Relaxed surfaces of PClS2Zn4 (I-42m)

Miller indices refer to the conventional cell with roughly a = 5.5 Å, c = 10.8 Å. A slab's termination, or an adsorbate's site, needn't be the most stable one. Unless it was free, the lattice is the bulk crystal's, which may come from another functional.

A (101) slab (3 Cl, 3 P, 6 S and 12 Zn atoms), relaxed in r2SCAN with the first 8 atoms held:
24
Lattice="5.4445 0 0 -2.7222 6.1895 0 0 0 27.908" pbc="T T F"
Cl 0 2.598 11.86
Zn 3.95 0.631 12.561
S 2.722 5.094 13.082
Zn 1.494 3.25 13.843
P 2.722 1.4 14.304
Zn -1.228 5.741 14.766
S 0 3.897 15.527
Zn 3.95 2.17 16.048
Cl 0.095 4.955 7.062
S 0.109 1.221 8.016
Zn -0.938 3.203 8.109
Zn 1.592 5.631 8.736
P 2.731 3.748 9.402
Zn 1.653 1.756 9.561
S 2.811 0.046 10.654
Zn -1.437 4.553 11.069
Cl -0.036 0.231 16.974
Zn 1.164 4.455 17.404
S 2.71 2.72 18.051
Zn 1.476 0.9 18.787
P -0.098 5.144 19.251
Zn -1.065 3.123 19.544
Zn 1.522 6.146 20.301
S 0.166 1.583 20.671

A (102) slab (6 Cl, 6 P, 12 S and 24 Zn atoms), relaxed in r2SCAN:
48
Lattice="5.4445 0 0 0 15.5618 0 0 0 23.9495" pbc="T T F"
P 0.167 11.798 6.714
S 0 0.043 6.933
S 0.067 7.835 7.025
Cl 5.301 4.091 7.205
Zn 4.626 9.919 7.382
Zn 4.402 13.561 7.439
Zn 4.285 1.756 7.681
Zn 4.275 6.155 7.722
Zn 1.513 0.081 8.641
Zn 1.089 11.969 8.792
Cl 2.716 9.812 9.046
S 2.699 13.7 9.024
P 2.572 2.054 9.066
Zn 1.154 7.864 9.09
Zn 1.374 3.975 9.184
S 2.587 5.968 9.161
S 5.406 11.822 10.92
Cl 5.341 0.202 11
Zn 3.817 2.223 10.98
S 5.317 4.043 10.991
Zn 4.107 6.067 11.015
P 5.383 7.952 11.017
Zn 3.887 13.599 11.036
Zn 4.156 9.856 11.217
Zn 1.434 11.905 12.732
Zn 1.385 0.132 12.934
Cl 2.618 5.997 12.949
Zn 1.165 8.162 12.914
P 2.661 13.809 12.932
S 2.595 2.156 12.959
Zn 1.095 3.976 12.969
S 2.684 9.939 13.029
S 5.309 0.232 14.789
Zn 4.096 2.224 14.765
P 5.294 4.146 14.883
S 5.421 8.061 14.926
Cl 5.439 11.949 14.904
Zn 3.876 13.897 14.86
Zn 3.811 9.792 15.158
Zn 4.236 6.118 15.308
Zn 1.553 0.044 16.228
Zn 1.563 4.444 16.269
Zn 1.679 8.2 16.51
Zn 1.904 11.843 16.567
Cl 2.579 2.108 16.744
S 2.789 13.926 16.924
S 2.722 6.157 17.016
P 2.889 9.963 17.236
